Relaxed surfaces of CuAl7Zr4 (P2/m)

Miller indices refer to the conventional cell with roughly a = 5.2 Å, b = 5.3 Å, c = 7.5 Å, beta = 90.4°. A slab's termination, or an adsorbate's site, needn't be the most stable one. Unless it was free, the lattice is the bulk crystal's, which may come from another functional.

A (10-1) slab (21 Al, 3 Cu and 12 Zr atoms), relaxed in r2SCAN with the first 12 atoms held:
36
Lattice="5.2974 0 0 0 9.0261 0 0 0 26.3891" pbc="T T F"
Zr 0 7.461 11.825
Zr 2.649 2.955 11.868
Al 0 4.448 12.382
Al 2.649 8.961 12.382
Zr 0 1.436 12.938
Zr 2.649 5.941 12.895
Al 2.649 1.418 14.545
Cu 0 5.931 14.545
Al 1.31 8.096 14.525
Al 3.987 8.096 14.525
Al 1.31 3.766 14.564
Al 3.987 3.766 14.564
Zr 0 4.484 7.662
Zr 2.649 8.988 7.681
Al 2.649 5.961 7.812
Al 0 1.507 7.863
Zr 2.649 2.963 8.697
Zr 0 7.475 8.725
Al 1.305 0.797 10.202
Al 3.992 0.797 10.202
Cu 0 2.96 10.209
Al 1.318 5.144 10.183
Al 3.98 5.144 10.183
Al 2.649 7.465 10.177
Zr 0 1.41 16.145
Zr 2.649 5.923 16.157
Al 2.649 2.926 16.73
Al 0 7.329 16.684
Zr 2.649 8.905 17.281
Zr 0 4.393 17.434
Cu 0 8.906 18.588
Al 1.307 2.014 18.798
Al 3.99 2.014 18.798
Al 2.649 4.437 18.864
Al 1.336 6.751 18.86
Al 3.962 6.751 18.86

A (011) slab (21 Al, 3 Cu and 12 Zr atoms), relaxed in r2SCAN with the first 12 atoms held:
36
Lattice="5.2443 0 0 0.1402 9.1368 0 0 0 26.3621" pbc="T T F"
Al 2.552 1.574 11.842
Al 5.174 1.574 11.842
Al 1.208 3.92 11.816
Al 2.622 6.143 11.842
Cu 5.244 6.143 11.842
Al 4.036 8.366 11.868
Zr 3.867 3.862 13.465
Zr 1.354 8.445 13.455
Al 3.896 0.781 14.049
Al 1.208 5.439 13.951
Zr 1.237 2.358 14.535
Zr 3.89 6.912 14.546
Al 1.18 0.839 7.519
Al 2.624 3.081 7.566
Al 4.02 5.291 7.601
Al 2.662 7.668 7.608
Al 5.317 7.668 7.576
Cu 5.21 3.088 7.728
Zr 3.855 0.775 9.034
Zr 1.354 5.391 9.007
Al 1.255 2.334 9.646
Al 4.034 6.845 9.731
Zr 3.894 3.84 10.216
Zr 1.365 8.429 10.26
Al 2.464 0.08 16.187
Cu 5.109 0.075 16.199
Al 3.888 2.312 16.2
Al 2.557 4.642 16.176
Al 5.173 4.639 16.185
Al 1.212 7.002 16.175
Zr 1.234 2.37 17.664
Zr 3.881 6.922 17.655
Al 1.269 8.477 18.509
Al 3.857 3.876 18.567
Zr 3.792 0.831 18.705
Zr 1.249 5.421 18.701

A (101) slab (21 Al, 3 Cu and 12 Zr atoms), relaxed in r2SCAN with the first 12 atoms held:
36
Lattice="5.2974 0 0 0 9.1875 0 0 0 26.2619" pbc="T T F"
Zr 2.649 4.597 11.749
Zr 0 9.152 11.771
Cu 0 3.041 12.295
Al 2.649 7.634 12.295
Zr 2.649 1.484 12.841
Zr 0 6.116 12.82
Al 1.31 3.788 14.327
Al 3.987 3.788 14.327
Al 0 1.504 14.42
Al 2.649 6.098 14.42
Al 1.31 8.407 14.513
Al 3.987 8.407 14.513
Zr 2.649 7.597 7.632
Zr 0 3.09 7.661
Al 2.649 1.517 7.773
Cu 0 6.028 8.064
Zr 0 0.003 8.652
Zr 2.649 4.539 8.682
Al 1.315 6.866 10.077
Al 3.983 6.866 10.077
Al 2.649 9.176 10.102
Al 1.315 2.278 10.216
Al 3.983 2.278 10.216
Al 0 4.556 10.21
Zr 2.649 1.521 15.973
Zr 0 6.079 15.976
Cu 0 0 16.482
Al 2.649 4.534 16.543
Zr 0 3.058 17.242
Zr 2.649 7.599 17.228
Al 1.326 0.728 18.506
Al 3.971 0.728 18.506
Al 0 7.638 18.507
Al 2.649 2.992 18.663
Al 1.304 5.354 18.66
Al 3.993 5.354 18.66

A (10-2) slab (28 Al, 4 Cu and 16 Zr atoms), relaxed in r2SCAN with the first 18 atoms held:
48
Lattice="5.2974 0 0 0 12.7478 0 0 0 26.5119" pbc="T T F"
Al 1.31 2.227 11.33
Al 3.987 2.227 11.33
Al 2.649 0.012 12.108
Zr 2.649 4.807 12.132
Al 0 6.386 12.108
Zr 2.649 7.964 12.085
Al 1.31 10.544 12.887
Al 3.987 10.544 12.887
Zr 0 0.54 13.625
Al 2.649 2.14 13.64
Cu 0 8.514 13.64
Zr 0 3.741 13.654
Al 1.31 6.485 14.392
Al 3.987 6.485 14.392
Zr 2.649 12.222 15.147
Al 2.649 4.269 15.171
Zr 2.649 9.064 15.194
Al 0 10.643 15.171
Al 2.649 6.186 7.372
Zr 0 7.843 7.623
Zr 0 4.882 7.653
Cu 0 12.743 7.987
Al 1.292 10.708 8.261
Al 4.005 10.708 8.261
Al 0 2.24 8.873
Al 2.649 8.474 8.97
Zr 2.649 0.539 9.115
Zr 2.649 3.746 9.176
Al 1.318 6.297 9.817
Al 3.979 6.297 9.817
Zr 0 9.008 10.506
Cu 0 4.266 10.608
Al 2.649 10.598 10.56
Zr 0 12.243 10.633
Al 1.304 2.05 15.98
Al 3.994 2.05 15.98
Zr 0 4.802 16.686
Al 2.649 6.422 16.693
Cu 0 0.011 16.759
Zr 0 8.053 16.899
Al 1.359 10.72 17.422
Al 3.939 10.72 17.422
Zr 2.649 0.587 18.141
Zr 2.649 3.665 18.121
Al 2.649 8.542 18.222
Al 0 2.198 18.345
Al 1.314 6.246 18.948
Al 3.984 6.246 18.948

A (012) slab (56 Al, 8 Cu and 32 Zr atoms), relaxed in r2SCAN:
96
Lattice="5.2443 0 0 0.2804 25.8974 0 0 0 27.1822" pbc="T T F"
Al 2.548 0.121 7.624
Al 5.184 0.138 7.593
Al 1.233 4.212 8.097
Al 1.368 17.138 8.116
Zr 3.853 2.757 8.346
Al 4.186 23.734 8.331
Zr 3.848 5.893 8.359
Zr 3.99 15.784 8.424
Zr 3.974 18.807 8.37
Al 4.089 10.711 8.469
Al 2.634 8.693 8.978
Al 2.83 21.62 9
Cu 5.191 8.654 9.146
Cu 5.333 21.649 9.15
Al 4.013 13.018 9.606
Zr 1.5 24.259 9.647
Al 1.212 6.538 9.678
Al 1.338 19.494 9.674
Zr 1.229 1.659 9.81
Zr 1.351 11.322 9.757
Zr 1.36 14.664 9.902
Al 4.188 25.88 9.881
Al 5.175 4.35 10.513
Al 2.541 4.351 10.521
Al 5.309 17.306 10.544
Al 2.676 17.311 10.555
Zr 3.866 7.041 11.247
Al 1.241 8.681 11.246
Al 1.393 21.625 11.234
Al 4.031 15.095 11.338
Zr 4.006 19.966 11.269
Al 3.888 2.155 11.353
Zr 3.876 10.327 11.38
Zr 4.026 23.235 11.358
Al 2.635 12.983 12.006
Cu 5.236 12.985 12
Al 2.478 0.047 12.079
Cu 5.105 0.055 12.088
Zr 1.213 2.769 12.828
Zr 1.233 6.014 12.832
Al 1.212 10.903 12.758
Zr 1.348 15.71 12.842
Al 1.352 23.837 12.761
Al 3.891 4.368 12.878
Al 4.028 17.295 12.92
Zr 1.379 18.946 12.851
Al 2.55 8.699 13.596
Al 5.172 8.703 13.597
Al 2.695 21.642 13.586
Al 5.317 21.638 13.586
Al 1.073 0.076 14.304
Zr 3.866 11.395 14.332
Al 1.217 13.046 14.262
Zr 3.896 14.631 14.34
Zr 3.75 1.675 14.354
Al 3.892 6.504 14.421
Al 4.032 19.438 14.424
Zr 4.011 24.328 14.35
Al 2.486 4.397 15.104
Cu 5.103 4.389 15.095
Al 2.61 17.358 15.176
Cu 5.252 17.356 15.182
Al 1.076 2.288 15.83
Zr 1.219 7.106 15.824
Al 1.214 15.246 15.844
Zr 1.369 20.014 15.802
Al 3.851 8.716 15.948
Zr 1.238 10.375 15.913
Al 4.003 21.66 15.937
Zr 1.378 23.3 15.935
Al 2.568 13.03 16.627
Al 5.179 13.035 16.638
Al 2.423 0.092 16.661
Al 5.033 0.094 16.67
Al 1.056 4.461 17.301
Zr 3.885 15.678 17.281
Zr 3.735 2.785 17.372
Zr 3.894 19.019 17.426
Zr 3.744 6.082 17.535
Al 3.906 10.847 17.508
Al 4.032 23.803 17.504
Al 1.231 17.323 17.576
Cu 5.155 8.692 18.032
Cu 5.297 21.687 18.036
Al 2.415 8.721 18.182
Al 2.61 21.648 18.205
Al 1.155 19.63 18.714
Zr 1.111 1.686 18.836
Zr 1.27 11.534 18.812
Zr 1.254 14.557 18.758
Zr 1.396 24.448 18.823
Al 1.058 6.607 18.851
Al 3.731 0.231 19.085
Al 3.876 13.203 19.066
Al 2.416 4.322 19.558
Al 5.024 4.306 19.589
